Relaxed structures from a DFT study of the I2 stacking fault on (0001) in a random wurtzite Al0.75Sc0.25N alloy

They can include metastable forms and reference structures, such as a clean host or a free molecule. Learned potentials proposed many of the starting structures, and made any amorphous part.

The alloy (54 Al, 72 N and 18 Sc atoms), relaxed in r2SCAN:
144
Lattice="9.6726 -5.5845 0 0 11.169 0 1.6121 -0.9308 15.1911" pbc="T T T"
Sc 9.641 -1.853 0.106
Al 6.418 -1.843 0.234
Sc 1.56 0.88 0.16
Al 4.906 0.912 0.18
Al 8.094 0.931 0.211
Al 9.599 3.674 0.222
Al 3.353 3.797 0.198
Al 6.459 3.791 0.204
Al 1.657 6.547 0.182
Al 4.849 6.501 0.211
Al 7.969 6.489 0.21
Sc 3.226 9.268 0.16
N 8.008 -4.622 2.124
N 4.836 0.748 2.051
N 8.233 0.824 2.101
N 3.398 3.817 2.086
N 6.48 3.917 2.094
N 4.856 6.569 2.123
N 1.678 6.675 2.068
N 9.587 -1.978 2.176
N 6.414 -1.861 2.158
N 1.434 0.839 2.217
N 9.619 3.699 2.167
N 3.167 9.305 2.25
Sc 6.478 1.876 2.554
Al 6.441 -3.694 2.718
Al 4.786 -0.99 2.747
Al 8.07 -0.988 2.725
Sc 3.207 1.833 2.685
Al 9.736 1.835 2.683
Sc 1.625 4.685 2.691
Al 4.904 4.744 2.736
Al 8.067 4.743 2.706
Al 3.272 7.463 2.726
Al 9.584 -3.764 2.781
Al 1.541 10.21 2.797
N 6.455 -3.667 4.649
N 9.761 1.678 4.592
N 6.333 1.919 4.621
N 8.082 4.829 4.623
N 3.374 7.352 4.63
N 9.64 -3.714 4.733
N 4.676 -0.972 4.653
N 8.155 -1.002 4.65
N 1.556 -0.83 4.732
N 4.867 4.662 4.683
N 3.172 1.882 4.815
N 1.657 4.585 4.805
Al 4.855 -2.779 5.245
Sc 8.109 2.805 5.178
Al 6.468 5.655 5.221
Al 9.652 -5.523 5.332
Al 8.057 -2.793 5.289
Al 9.712 -0.091 5.303
Al 3.175 0.029 5.335
Sc 6.416 -0.023 5.299
Al 4.804 2.799 5.269
Al 3.261 5.563 5.254
Sc 1.695 8.336 5.343
Al 1.548 2.755 5.361
N 3.138 5.685 7.135
N 6.541 5.66 7.106
N 8.004 -2.752 7.222
N 4.857 -2.6 7.155
N 9.655 -0.042 7.244
N 4.88 2.66 7.176
N 8.228 2.681 7.23
N 3.226 0.023 7.277
N 1.423 2.695 7.344
N 9.658 5.56 7.32
N 6.469 0.024 7.4
N 1.671 8.372 7.489
Al 8.031 -4.592 7.791
Sc 3.21 3.718 7.757
Sc 6.535 3.714 7.831
Sc 4.844 6.611 7.832
Al 9.563 -1.865 7.879
Al 3.298 -1.791 7.877
Al 6.438 -1.815 7.874
Al 1.609 0.873 7.886
Al 4.854 0.919 7.914
Al 8.104 0.904 7.881
Al 9.687 3.677 7.862
Al 1.579 6.448 7.857
N 9.522 3.598 9.719
N 1.616 6.278 9.735
N 7.84 6.607 9.664
N 3.412 -1.803 9.752
N 6.404 -1.841 9.78
N 9.476 -1.812 9.817
N 1.738 0.83 9.811
N 8.06 0.943 9.779
N 3.413 3.811 9.8
N 4.897 0.981 9.874
N 6.482 3.756 9.902
N 4.803 6.562 9.921
Sc 9.537 5.554 10.243
Sc 1.642 8.324 10.224
Al 7.926 -2.801 10.341
Al 6.514 -0.015 10.348
Sc 1.653 2.856 10.293
Al 4.875 -2.764 10.442
Al 3.335 -0.037 10.379
Al 9.626 0.028 10.368
Al 8.019 2.744 10.427
Al 4.904 2.856 10.42
Al 3.249 5.585 10.426
Al 6.394 5.615 10.419
N 7.906 -2.936 12.219
N 3.289 -0.172 12.276
N 6.66 -0.095 12.259
N 9.693 0.195 12.257
N 8.024 2.765 12.334
N 4.873 2.96 12.302
N 9.446 5.466 12.296
N 3.208 5.642 12.325
N 6.413 5.587 12.304
N 1.576 8.375 12.326
N 1.739 2.894 12.377
N 4.831 8.361 12.361
Sc 1.553 0.847 12.742
Sc 9.572 -1.805 12.779
Sc 4.938 0.947 12.817
Al 6.463 -1.9 12.863
Al 8.11 0.963 12.931
Al 9.626 3.673 12.903
Al 3.309 3.823 12.923
Al 6.478 3.779 12.882
Al 4.839 6.492 12.864
Al 7.962 6.477 12.911
Al 1.618 6.557 12.9
Al 3.186 9.214 12.872
N 6.545 -1.8 14.74
N 4.877 6.375 14.749
N 3.077 9.17 14.745
N 11.113 -4.748 14.765
N 9.519 -1.778 14.829
N 9.651 3.708 14.816
N 3.38 3.789 14.839
N 6.525 3.764 14.783
N 1.613 6.485 14.811
N 8.015 6.54 14.825
N 4.97 1.006 14.906
N 8.108 0.981 14.9

The alloy (54 Al, 72 N and 18 Sc atoms), relaxed in r2SCAN:
144
Lattice="9.6726 -5.5845 0 0 11.169 0 -1.6121 -0.9308 15.1798" pbc="T T T"
Sc 9.64 -1.854 0.125
Sc 1.532 0.862 0.143
Sc 3.236 -1.891 0.186
Al 6.431 -1.857 0.234
Al 4.939 0.908 0.205
Al 8.111 0.921 0.215
Al 9.578 3.669 0.213
Al 3.352 3.822 0.202
Al 6.452 3.777 0.23
Al 4.842 6.521 0.218
Al 7.953 6.478 0.228
Al 1.657 6.567 0.185
N 7.985 -4.648 2.149
N 6.453 -1.888 2.148
N 4.9 0.754 2.08
N 8.286 0.793 2.103
N 3.394 3.864 2.081
N 6.453 3.887 2.133
N 4.834 6.62 2.131
N 1.687 6.719 2.068
N -0.096 9.28 2.141
N 1.401 0.816 2.189
N -0.078 3.6 2.2
N 3.203 -1.804 2.284
Sc 3.199 1.841 2.538
Sc 6.56 1.831 2.613
Sc 1.624 4.721 2.68
Al 4.894 4.802 2.72
Al 0.073 7.449 2.698
Al 6.434 -3.704 2.751
Al 1.498 -0.982 2.759
Al 4.878 -0.991 2.77
Al 8.072 -1.007 2.75
Al -0.106 1.806 2.776
Al 8.034 4.717 2.752
Al 3.252 7.521 2.763
N 3.107 1.899 4.624
N 4.861 4.84 4.635
N 0.153 7.353 4.607
N 6.434 -3.701 4.7
N 1.417 -1 4.66
N 4.958 -1.007 4.676
N 8.089 -0.993 4.694
N 6.552 1.702 4.688
N -0.067 1.865 4.724
N 8.014 4.784 4.691
N 3.24 7.489 4.682
N 1.633 4.646 4.797
Sc 4.868 2.809 5.196
Al 0.007 5.564 5.24
Al 4.85 -2.799 5.299
Al 8.008 -2.819 5.314
Al 6.503 -0.091 5.31
Al -0.052 0.035 5.316
Sc 3.182 -0.049 5.279
Al 1.562 2.767 5.264
Sc 8.167 2.786 5.35
Al 3.244 5.645 5.26
Al 6.438 5.659 5.314
Al 1.63 8.377 5.251
N -0.124 5.686 7.117
N 3.318 5.653 7.14
N 4.79 -2.763 7.227
N 6.432 -0.052 7.248
N 1.628 2.631 7.168
N 4.985 2.683 7.248
N 1.629 8.559 7.163
N 7.885 -2.881 7.3
N -0.002 0.022 7.261
N 6.44 5.566 7.308
N 3.241 0.011 7.385
N 8.117 2.8 7.496
Sc -0.014 3.722 7.754
Sc 3.283 3.698 7.833
Sc 1.6 6.6 7.822
Al 4.81 6.571 7.8
Al 8.063 -4.704 7.871
Al 6.347 -1.871 7.873
Al 3.218 -1.824 7.872
Al 1.626 0.903 7.91
Al 4.873 0.895 7.874
Al 8.012 0.873 7.854
Al 6.453 3.682 7.86
Al 0.073 9.384 7.879
N 8.064 0.699 9.733
N 6.294 3.602 9.717
N 4.623 6.605 9.672
N 8.194 -4.746 9.801
N 3.185 -1.841 9.778
N 6.262 -1.82 9.812
N 4.833 0.937 9.774
N 0.192 3.813 9.799
N 0.189 9.375 9.755
N 1.674 0.976 9.873
N 3.251 3.751 9.903
N 1.578 6.563 9.91
Sc 8.088 2.744 10.216
Sc 6.32 5.557 10.239
Al 4.706 -2.802 10.339
Sc 8.108 -2.727 10.3
Al 0.114 -0.031 10.387
Al 3.288 -0.016 10.352
Al 6.402 0.025 10.358
Al 4.792 2.742 10.418
Al 1.677 2.848 10.426
Al 0.024 5.588 10.421
Al 3.17 5.613 10.41
Al 1.653 8.407 10.433
N 4.683 -2.935 12.218
N 6.469 0.193 12.246
N 0.067 -0.166 12.293
N 3.431 -0.091 12.265
N 4.797 2.763 12.327
N 8.022 2.793 12.32
N 1.649 2.953 12.313
N 6.221 5.465 12.29
N -0.014 5.644 12.318
N 3.186 5.586 12.297
N 8.191 -2.691 12.378
N 1.61 8.365 12.351
Sc 7.993 -4.735 12.745
Sc 6.35 -1.804 12.773
Sc 1.718 0.945 12.849
Al 3.24 -1.9 12.863
Al 4.891 0.963 12.926
Al 8.066 0.972 12.887
Al 6.394 3.672 12.898
Al 0.084 3.828 12.924
Al 3.257 3.781 12.881
Al 1.616 6.498 12.857
Al 4.736 6.474 12.903
Al -0.036 9.207 12.866
N 3.329 -1.8 14.742
N 1.652 6.391 14.738
N -0.15 9.151 14.74
N 7.866 -4.747 14.766
N 6.301 -1.783 14.818
N 8.061 0.9 14.792
N 6.41 3.705 14.81
N 0.15 3.802 14.839
N 3.305 3.774 14.786
N 4.788 6.535 14.815
N 4.899 0.976 14.892
N 1.747 1.001 14.962

The alloy (54 Al, 72 N and 18 Sc atoms), relaxed in r2SCAN:
144
Lattice="9.6726 -5.5845 0 0 11.169 0 0 1.8615 15.1949" pbc="T T T"
Sc 9.631 -1.847 0.121
Sc 3.25 9.272 0.142
Al 6.428 -1.834 0.22
Sc 1.54 0.868 0.153
Al 4.932 0.926 0.195
Al 8.1 0.939 0.215
Al 9.61 3.663 0.197
Al 3.331 3.804 0.179
Al 6.451 3.77 0.203
Al 4.84 6.512 0.209
Al 7.959 6.472 0.232
Al 1.647 6.559 0.195
N 6.439 -1.847 2.13
N 4.883 0.787 2.074
N 8.256 0.83 2.108
N 9.655 3.684 2.117
N 3.345 3.834 2.054
N 6.455 3.886 2.095
N 4.842 6.596 2.124
N 1.666 6.704 2.095
N 9.558 -1.962 2.196
N 1.401 0.812 2.211
N 7.993 6.498 2.17
N 3.248 9.321 2.225
Sc 3.182 1.836 2.607
Sc 6.535 1.865 2.656
Al 8.091 4.645 2.684
Sc 1.595 4.712 2.701
Al 4.857 4.755 2.663
Al 0.05 7.452 2.733
Al 6.439 7.504 2.702
Al 1.594 10.166 2.742
Al 9.565 -3.754 2.783
Al 4.853 -0.959 2.754
Al 8.046 -0.966 2.755
Al 3.261 7.491 2.753
N 8.147 4.482 4.591
N 4.723 4.718 4.559
N 6.456 7.622 4.619
N 1.744 10.14 4.644
N 9.606 -3.608 4.726
N 4.846 -0.878 4.674
N 8.032 -0.909 4.707
N 3.055 1.829 4.709
N 6.551 1.797 4.744
N 0.039 7.389 4.68
N 3.246 7.432 4.693
N 1.561 4.687 4.82
Sc 6.49 5.598 5.164
Al 1.634 8.342 5.232
Al 4.844 8.438 5.231
Al 8.03 -2.722 5.319
Al 3.234 0.008 5.257
Al 6.447 -0.005 5.312
Al 9.607 -0.018 5.33
Al 8.122 2.715 5.3
Al 1.55 2.832 5.343
Sc 4.799 2.787 5.318
Al 3.206 5.579 5.267
Sc 0.076 11.143 5.341
N 1.51 8.444 7.114
N 4.922 8.442 7.116
N 6.396 0.025 7.24
N 3.241 0.176 7.172
N 8.061 2.749 7.241
N 3.289 5.432 7.167
N 6.617 5.466 7.219
N 8.04 -2.814 7.312
N 9.486 -0.085 7.313
N 1.605 2.819 7.286
N 4.859 2.81 7.415
N 0.061 11.163 7.49
Al 6.413 -1.809 7.8
Sc 1.612 6.488 7.754
Sc 4.929 6.495 7.838
Sc 3.216 9.385 7.827
Al 9.662 -1.912 7.878
Al 7.954 0.926 7.875
Al 1.684 1.002 7.881
Al 4.827 0.966 7.879
Al 3.242 3.701 7.922
Al 6.501 3.691 7.877
Al 9.646 3.651 7.854
Al 8.074 6.468 7.856
N 6.23 -1.777 9.674
N 7.908 6.391 9.714
N 0.01 9.07 9.731
N 4.795 0.948 9.785
N 1.798 0.992 9.759
N 7.868 0.977 9.813
N 0.123 3.63 9.804
N 6.452 3.734 9.775
N 1.805 6.598 9.797
N 3.283 3.771 9.879
N 4.868 6.543 9.91
N 3.192 9.351 9.917
Sc 7.928 -2.823 10.247
Sc 0.028 11.115 10.222
Al 6.317 -0.012 10.342
Al 4.903 2.777 10.344
Sc 0.043 5.65 10.299
Al 3.264 0.026 10.44
Al 1.718 2.76 10.383
Al 8.018 2.818 10.361
Al 6.409 5.536 10.428
Al 3.292 5.643 10.43
Al 1.639 8.374 10.423
Al 4.782 8.404 10.423
N 6.299 -0.145 12.223
N 8.084 2.987 12.245
N 7.835 -2.913 12.302
N 1.671 2.626 12.283
N 5.047 2.701 12.254
N 6.412 5.559 12.335
N 9.636 5.584 12.327
N 3.258 5.748 12.316
N 1.597 8.433 12.318
N 4.801 8.379 12.309
N 3.225 -0.015 12.361
N 0.127 5.684 12.378
Sc 9.606 -1.942 12.759
Sc 7.964 0.993 12.779
Sc 3.327 3.733 12.834
Al 6.351 -1.902 12.916
Al 1.578 0.837 12.866
Al 4.857 0.898 12.861
Al 6.502 3.754 12.924
Al 8.012 6.464 12.909
Al 1.69 6.62 12.927
Al 4.866 6.571 12.888
Al 0.007 9.346 12.893
Al 3.224 9.283 12.865
N 4.946 1.009 14.738
N 3.257 9.167 14.749
N 1.474 11.958 14.737
N 9.482 -1.954 14.787
N 6.403 -1.838 14.835
N 7.915 1.025 14.825
N 8.035 6.493 14.825
N 1.749 6.594 14.84
N 4.908 6.558 14.793
N 0.002 9.274 14.799
N 3.353 3.789 14.935
N 6.505 3.771 14.879

The alloy (54 Al, 72 N and 18 Sc atoms), relaxed in r2SCAN:
144
Lattice="9.6726 -5.5845 0 0 11.169 0 -1.6121 0.9308 15.1833" pbc="T T T"
Sc 9.637 -1.852 0.125
Al 6.435 -1.855 0.234
Sc 1.553 0.873 0.164
Al 4.923 0.906 0.231
Al 8.104 0.917 0.223
Al 3.34 3.81 0.198
Al 4.84 6.511 0.229
Al 7.958 6.488 0.225
Al 1.654 6.554 0.207
Sc 3.243 9.265 0.168
Al 9.599 3.668 0.26
Al 6.436 3.782 0.259
N 6.462 -1.892 2.14
N 4.877 0.742 2.125
N 8.267 0.785 2.101
N 3.362 3.849 2.065
N 8.001 6.536 2.124
N 4.835 6.602 2.149
N 1.669 6.702 2.095
N 3.228 -1.846 2.245
N 1.431 0.829 2.201
N -0.09 3.597 2.204
N 6.431 3.909 2.172
N -0.046 9.285 2.22
Sc 6.55 1.846 2.59
Sc 3.201 1.859 2.613
Al 6.45 -3.708 2.741
Sc 1.603 4.703 2.702
Al 8.045 4.745 2.71
Al 4.827 4.785 2.741
Al 0.046 7.415 2.727
Al 4.877 -1.03 2.757
Al 8.066 -1.008 2.761
Al -0.09 1.801 2.772
Al 3.246 7.5 2.76
Al 1.608 10.212 2.772
N 4.916 -1.106 4.64
N 6.579 1.79 4.63
N 4.649 4.781 4.647
N 8.045 4.834 4.585
N 0.02 7.273 4.625
N 6.469 -3.71 4.66
N 8.078 -0.998 4.697
N 1.75 -0.864 4.667
N -0.025 1.837 4.69
N 3.115 1.948 4.686
N 3.218 7.468 4.664
N 1.575 4.647 4.792
Al 3.283 -1.86 5.223
Al 8.084 0.846 5.241
Sc 4.829 0.88 5.236
Sc 6.396 3.773 5.185
Al 1.649 6.505 5.228
Al 4.838 6.598 5.231
Sc -0.012 9.307 5.176
Al 8.049 -4.599 5.283
Al 6.5 -1.905 5.296
Al 1.596 0.955 5.266
Al 0.004 3.655 5.272
Al 3.159 3.736 5.297
N 3.357 -1.735 7.127
N 1.681 6.588 7.112
N 4.99 6.641 7.136
N 1.611 0.895 7.211
N 7.93 0.957 7.172
N 0.026 3.542 7.209
N 3.223 3.582 7.218
N 8.053 6.505 7.228
N 6.519 -1.84 7.269
N 4.829 0.937 7.336
N 6.39 3.722 7.286
N -0.172 9.378 7.271
Sc 0.025 5.571 7.742
Al 8.099 -2.849 7.837
Al 4.863 -2.712 7.758
Al -0.006 0.034 7.816
Al 3.227 0.037 7.832
Al 1.635 2.718 7.849
Al 7.974 2.764 7.814
Sc 3.325 5.587 7.817
Al 6.452 5.578 7.773
Sc 1.631 8.491 7.848
Al 6.401 0.017 7.864
Al 4.825 2.766 7.867
N 0.132 0.047 9.728
N 8.051 2.597 9.727
N 6.302 5.468 9.666
N 4.631 8.455 9.654
N 8.185 -2.883 9.794
N 3.17 0.026 9.764
N 6.292 0.039 9.836
N 1.678 2.819 9.849
N 4.812 2.803 9.779
N 0.186 5.67 9.808
N 3.257 5.617 9.906
N 1.582 8.427 9.942
Al 4.704 -0.939 10.332
Sc 8.061 4.606 10.313
Sc 6.318 7.413 10.276
Al 1.628 -0.892 10.434
Sc 8.124 -0.873 10.351
Al 0.104 1.819 10.372
Al 3.283 1.843 10.377
Al 6.398 1.896 10.367
Al 4.798 4.61 10.421
Al 1.684 4.705 10.423
Al 0.013 7.457 10.421
Al 3.171 7.476 10.423
N 4.675 -1.077 12.216
N 0.065 1.686 12.283
N 3.433 1.768 12.28
N 6.466 2.064 12.263
N 4.803 4.628 12.34
N 1.649 4.81 12.314
N 6.221 7.317 12.322
N 3.186 7.445 12.31
N -0.026 7.506 12.326
N 8.19 -0.839 12.414
N 8.013 4.657 12.38
N 1.601 10.23 12.366
Sc 8.001 -2.883 12.764
Sc 6.344 0.058 12.769
Sc 1.713 2.802 12.845
Al 3.239 -0.039 12.872
Al 4.886 2.827 12.946
Al 8.063 2.827 12.922
Al 6.386 5.53 12.949
Al 3.255 5.64 12.888
Al 0.085 5.69 12.931
Al 4.729 8.336 12.914
Al 1.61 8.353 12.858
Al -0.036 11.076 12.896
N 1.646 8.236 14.747
N 7.88 -2.889 14.778
N 3.334 0.065 14.753
N 6.3 0.081 14.813
N 8.061 2.764 14.827
N 3.3 5.629 14.796
N 0.145 5.66 14.841
N 4.784 8.396 14.823
N -0.148 11.021 14.769
N 4.889 2.841 14.925
N 1.755 2.859 14.945
N 6.413 5.557 14.862

The alloy (54 Al, 72 N and 18 Sc atoms), relaxed in r2SCAN:
144
Lattice="9.6726 -5.5845 0 0 11.169 0 0 -1.8615 15.1741" pbc="T T T"
Sc 9.633 -1.854 0.126
Al 6.429 -1.856 0.237
Sc 1.548 0.875 0.17
Al 8.098 0.923 0.228
Al 3.338 3.81 0.205
Al 4.837 6.516 0.229
Al 7.96 6.491 0.227
Al 1.65 6.555 0.207
Sc 3.243 9.259 0.171
Al 4.922 0.905 0.251
Al 9.601 3.668 0.254
Al 6.443 3.781 0.267
N 8.008 -4.626 2.128
N 6.444 -1.897 2.141
N 8.254 0.799 2.102
N 3.361 3.854 2.075
N 4.828 6.611 2.148
N 1.658 6.703 2.09
N 9.571 -1.978 2.205
N 3.217 -1.864 2.243
N 4.871 0.738 2.156
N 1.426 0.833 2.214
N 9.634 3.703 2.203
N 6.453 3.911 2.186
Sc 6.545 1.848 2.621
Sc 3.193 1.866 2.624
Al 6.45 -3.713 2.744
Al 8.044 -0.998 2.743
Sc 1.591 4.716 2.698
Al 4.841 4.794 2.72
Al 8.078 4.752 2.714
Al 0.039 7.425 2.723
Al 9.583 -3.769 2.789
Al 4.852 -1.05 2.765
Al 1.607 -0.965 2.766
Al 3.227 7.488 2.781
N 4.864 -1.149 4.65
N 9.671 1.704 4.613
N 4.687 4.799 4.603
N 8.122 4.853 4.593
N 6.477 -3.728 4.665
N 9.663 -3.708 4.72
N 8.024 -0.98 4.657
N 1.764 -0.879 4.655
N 6.569 1.799 4.675
N 3.103 1.97 4.706
N 3.175 7.431 4.703
N 1.554 4.666 4.787
Sc 4.811 0.845 5.214
Al 3.187 3.801 5.22
Sc 6.449 3.817 5.156
Al 4.833 6.592 5.231
Sc 0.035 9.294 5.222
Al 8.081 -4.581 5.31
Al 3.247 -1.909 5.275
Al 6.467 -1.918 5.278
Al 9.617 -1.86 5.256
Al 8.09 0.842 5.255
Al 1.6 0.927 5.252
Al 1.574 6.501 5.294
N 3.31 3.784 7.11
N 4.971 6.645 7.128
N 3.229 -1.9 7.215
N 6.446 -1.86 7.211
N 9.52 -1.816 7.179
N 1.629 0.759 7.201
N 8.024 0.909 7.186
N 6.615 3.848 7.237
N 1.459 6.598 7.207
N 8.122 -4.616 7.276
N 4.826 0.766 7.299
N -0.001 9.281 7.343
Sc 1.627 2.794 7.724
Al 8.003 -2.76 7.845
Al 4.856 -2.747 7.806
Al 6.458 -0.043 7.83
Al 9.605 -0.015 7.789
Al 8.069 2.745 7.789
Sc 3.247 5.696 7.825
Al 6.475 5.676 7.781
Al 1.625 8.4 7.839
Al 0.032 -0.051 7.854
Al 3.229 -0.082 7.871
Sc 4.933 2.78 7.855
N 4.802 -2.759 9.742
N 6.44 -0.008 9.75
N 7.919 2.621 9.678
N 0.006 5.404 9.704
N 6.248 5.673 9.672
N 1.766 8.414 9.741
N 7.9 -2.739 9.81
N 0.12 -0.087 9.819
N 1.798 2.877 9.795
N 3.281 0.021 9.865
N 4.87 2.819 9.932
N 3.203 5.634 9.925
Al 6.326 -3.723 10.331
Sc 0.057 1.927 10.342
Sc 7.926 4.59 10.254
Sc 0.016 7.397 10.324
Al 1.715 -0.98 10.383
Al 4.902 -0.949 10.365
Al 8.024 -0.891 10.352
Al 6.41 1.794 10.425
Al 3.289 1.91 10.429
Al 1.634 4.666 10.407
Al 4.787 4.685 10.425
Al 3.263 7.483 10.427
N 6.294 -3.864 12.215
N 8.083 -0.725 12.25
N 1.677 -1.107 12.291
N 5.05 -1.025 12.269
N 6.413 1.826 12.342
N 3.257 2.016 12.32
N 7.83 4.516 12.303
N 1.588 4.714 12.314
N 4.799 4.653 12.31
N 9.63 1.864 12.386
N 0.125 1.961 12.407
N 3.223 7.437 12.36
Sc 9.608 -5.674 12.745
Sc 7.957 -2.727 12.771
Sc 3.328 0.006 12.845
Al 4.856 -2.828 12.872
Al 6.499 0.031 12.945
Al 7.997 2.735 12.942
Al 4.867 2.845 12.886
Al 1.695 2.899 12.928
Al 6.345 5.544 12.904
Al 0.005 5.618 12.916
Al 3.223 5.561 12.852
Al 1.584 8.283 12.894
N 3.254 5.44 14.736
N 9.491 -5.68 14.762
N 4.943 -2.722 14.753
N 7.908 -2.709 14.814
N 9.67 -0.03 14.817
N 4.915 2.836 14.799
N 1.754 2.868 14.838
N 6.397 5.604 14.814
N 1.469 8.23 14.765
N 6.496 0.048 14.922
N 8.025 2.768 14.854
N 3.367 0.065 14.951

The alloy (54 Al, 72 N and 18 Sc atoms), relaxed in r2SCAN:
144
Lattice="9.6726 -5.5845 0 0 11.169 0 1.6121 0.9308 15.1883" pbc="T T T"
Sc 9.644 -1.845 0.115
Sc 1.557 0.877 0.148
Al 6.433 -1.851 0.238
Al 4.924 0.905 0.229
Al 8.101 0.922 0.216
Al 3.34 3.809 0.188
Al 4.836 6.51 0.232
Al 7.961 6.489 0.229
Al 1.653 6.551 0.2
Sc 3.244 9.262 0.17
Al 9.599 3.669 0.254
Al 6.44 3.779 0.26
N 6.453 -1.885 2.15
N 4.875 0.736 2.13
N 8.262 0.795 2.088
N 3.36 3.848 2.057
N 8.007 6.543 2.133
N 1.661 6.696 2.082
N 9.592 -1.967 2.185
N 1.431 0.842 2.184
N 9.624 3.706 2.213
N 6.441 3.903 2.175
N 4.824 6.6 2.158
N 3.214 9.314 2.245
Sc 6.552 1.836 2.603
Sc 3.202 1.86 2.61
Al 8.075 -0.995 2.745
Al 9.716 1.833 2.713
Sc 1.612 4.71 2.717
Al 8.049 4.748 2.721
Al 4.833 4.772 2.732
Al 6.445 7.462 2.733
Al 9.595 -3.756 2.762
Al 4.852 -1.037 2.769
Al 3.221 7.494 2.771
Al 1.598 10.224 2.754
N 9.688 1.693 4.601
N 6.597 1.758 4.648
N 4.67 4.756 4.63
N 8.053 4.841 4.609
N 6.459 7.46 4.645
N 1.729 10.333 4.639
N 9.675 -3.687 4.68
N 4.857 -1.13 4.665
N 8.095 -0.985 4.666
N 3.124 1.945 4.686
N 3.167 7.45 4.687
N 1.609 4.656 4.817
Al 6.502 -1.887 5.236
Sc 4.831 0.867 5.239
Sc 6.411 3.741 5.197
Sc 9.682 3.712 5.171
Al 4.817 6.579 5.184
Al 8.08 6.613 5.242
Al 3.2 9.295 5.246
Al 9.694 -1.867 5.306
Al 8.122 0.837 5.269
Al 1.593 0.972 5.259
Al 3.187 3.725 5.296
Al 1.585 6.498 5.287
N 6.586 -1.747 7.135
N 4.89 6.576 7.075
N 8.199 6.636 7.148
N 1.603 0.916 7.22
N 8.065 0.923 7.213
N 3.267 3.56 7.231
N 1.464 6.578 7.195
N 3.06 9.38 7.178
N 9.735 -1.842 7.279
N 4.842 0.888 7.334
N 6.434 3.578 7.296
N 9.612 3.719 7.269
Sc 3.232 5.59 7.746
Al 8.089 -2.718 7.772
Al 3.204 0.018 7.828
Al 6.479 0.03 7.833
Al 9.62 0.02 7.845
Al 1.652 2.734 7.83
Al 8.055 2.748 7.845
Sc 6.53 5.592 7.836
Al 9.668 5.573 7.763
Al 1.535 8.375 7.807
Sc 4.845 8.487 7.809
Al 4.853 2.717 7.913
N 7.863 -2.717 9.666
N 3.341 0.024 9.743
N 9.519 5.46 9.658
N 1.617 8.201 9.718
N 6.418 0.022 9.766
N 9.517 0.044 9.813
N 1.738 2.693 9.793
N 8.047 2.782 9.765
N 3.409 5.673 9.811
N 4.896 2.815 9.898
N 6.477 5.618 9.918
N 4.812 8.425 9.914
Sc 9.544 -3.766 10.278
Al 7.941 -0.943 10.339
Sc 1.674 4.706 10.344
Sc 1.598 10.194 10.335
Al 4.861 -0.898 10.424
Al 3.321 1.804 10.386
Al 6.516 1.836 10.384
Al 9.635 1.895 10.357
Al 8.019 4.599 10.413
Al 4.904 4.707 10.437
Al 3.245 7.465 10.416
Al 6.397 7.479 10.424
N 7.91 -1.079 12.222
N 9.444 -3.856 12.326
N 3.282 1.681 12.296
N 6.666 1.762 12.284
N 9.697 2.064 12.255
N 8.028 4.623 12.336
N 4.874 4.814 12.324
N 6.412 7.448 12.312
N 3.202 7.511 12.321
N 4.831 -0.941 12.36
N 1.741 4.748 12.408
N 1.563 10.242 12.396
Sc 9.571 0.061 12.776
Sc 1.548 2.703 12.767
Sc 4.941 2.8 12.834
Al 7.956 -2.834 12.922
Al 3.192 -0.098 12.9
Al 6.468 -0.043 12.875
Al 8.114 2.825 12.946
Al 6.482 5.641 12.89
Al 3.31 5.693 12.926
Al 1.617 8.411 12.924
Al 4.837 8.355 12.863
Al 9.607 5.529 12.956
N 4.871 8.235 14.749
N 11.103 -2.885 14.78
N 8.007 -2.773 14.835
N 6.557 0.064 14.758
N 9.523 0.082 14.818
N 6.529 5.63 14.801
N 3.373 5.663 14.831
N 1.613 8.348 14.826
N 3.08 11.019 14.773
N 8.112 2.84 14.922
N 4.985 2.859 14.939
N 9.636 5.56 14.867
